Relaxed surfaces of NbAlNi (F-43m)

Miller indices refer to the conventional cell with roughly a = 5.8 Å. A slab's termination, or an adsorbate's site, needn't be the most stable one. Unless it was free, the lattice is the bulk crystal's, which may come from another functional.

A (111) slab (5 Al, 5 Nb and 5 Ni atoms), relaxed in r2SCAN with the first 5 atoms held:
15
Lattice="4.0633 0 0 -2.0316 3.5189 0 0 0 29.7094" pbc="T T F"
Nb 0 2.346 12.366
Al 0 0 14.025
Ni 0 2.346 14.855
Nb 2.032 1.173 15.684
Al 0 2.346 17.343
Al 0 2.346 7.581
Ni 2.032 1.173 8.277
Nb 0 0 9.036
Al 2.032 1.173 10.712
Ni 0 0 11.563
Ni 2.032 1.173 18.186
Nb 0 0 19.002
Al 2.032 1.173 20.669
Ni 0 0 21.525
Nb 0 2.346 22.231

A (110) slab (8 Al, 8 Nb and 8 Ni atoms), relaxed in r2SCAN:
24
Lattice="4.0633 0 0 0 5.7463 0 0 0 29.0014" pbc="T T F"
Al 0 2.756 7.422
Nb 0 0.002 7.453
Ni 2.032 1.384 7.502
Al 2.032 0.002 9.428
Nb 2.032 2.878 9.412
Ni 0 4.334 9.407
Nb 0 0.03 11.454
Ni 2.032 1.452 11.46
Al 0 2.898 11.452
Al 2.032 0.02 13.486
Nb 2.032 2.894 13.487
Ni 0 4.334 13.483
Nb 0 0.021 15.515
Ni 2.032 1.461 15.519
Al 0 2.894 15.516
Al 2.032 0.025 17.549
Nb 2.032 2.903 17.547
Ni 0 4.325 17.541
Nb 0 0.005 19.589
Ni 2.032 1.461 19.595
Al 0 2.875 19.574
Nb 2.032 2.875 21.548
Ni 0 4.257 21.499
Al 2.032 5.63 21.579

A (100) slab (10 Al, 10 Nb and 10 Ni atoms), relaxed in r2SCAN with the first 12 atoms held:
30
Lattice="5.7463 0 0 0 5.7463 0 0 0 27.7092" pbc="T T F"
Al 0 0 11.7
Nb 2.873 0 11.7
Nb 0 2.873 11.7
Al 2.873 2.873 11.7
Ni 4.31 1.437 13.136
Ni 1.437 4.31 13.136
Nb 0 0 14.573
Al 2.873 0 14.573
Al 0 2.873 14.573
Nb 2.873 2.873 14.573
Ni 1.437 1.437 16.009
Ni 4.31 4.31 16.009
Ni 4.31 1.437 7.508
Ni 1.437 4.31 7.508
Al 2.873 0 8.758
Al 0 2.873 8.758
Nb 2.874 2.874 8.886
Nb 5.746 5.746 8.886
Ni 1.437 1.437 10.276
Ni 4.31 4.31 10.276
Al 2.931 2.931 17.44
Al 5.688 5.688 17.44
Nb 2.798 0.075 17.479
Nb 0.075 2.798 17.479
Ni 4.31 1.437 18.886
Ni 1.437 4.31 18.886
Nb 0.467 0.467 20.126
Nb 2.406 2.406 20.126
Al 5.352 3.267 20.292
Al 3.267 5.352 20.292

A (331) slab (10 Al, 10 Nb and 10 Ni atoms), relaxed in r2SCAN with the first 12 atoms held:
30
Lattice="4.0633 0 0 2.0316 8.8557 0 0 0 27.3038" pbc="T T F"
Al 4.063 3.729 11.345
Ni 2.032 2.33 11.674
Nb 4.063 0.932 12.004
Al 2.032 6.991 12.663
Ni 4.063 5.593 12.993
Nb 2.032 4.195 13.322
Al 2.032 1.398 13.981
Ni 0 0 14.311
Nb 4.063 7.457 14.641
Al 4.063 4.661 15.3
Ni 2.032 3.263 15.629
Nb 4.063 1.864 15.959
Al 4.063 2.639 7.568
Ni 2.032 1.312 7.862
Nb 2.032 8.827 8.087
Al 2.032 5.944 8.788
Ni 4.063 4.625 9.067
Nb 2.032 3.227 9.358
Al 2.032 0.439 10.044
Ni 2.032 7.918 10.343
Nb 4.063 6.522 10.672
Al 2.032 7.926 16.626
Ni 4.063 6.545 16.967
Nb 2.032 5.114 17.283
Al 2.032 2.285 17.93
Ni 4.063 0.906 18.278
Nb 4.063 8.374 18.547
Al 4.063 5.499 19.271
Ni 2.032 4.087 19.474
Nb 4.063 2.783 19.807
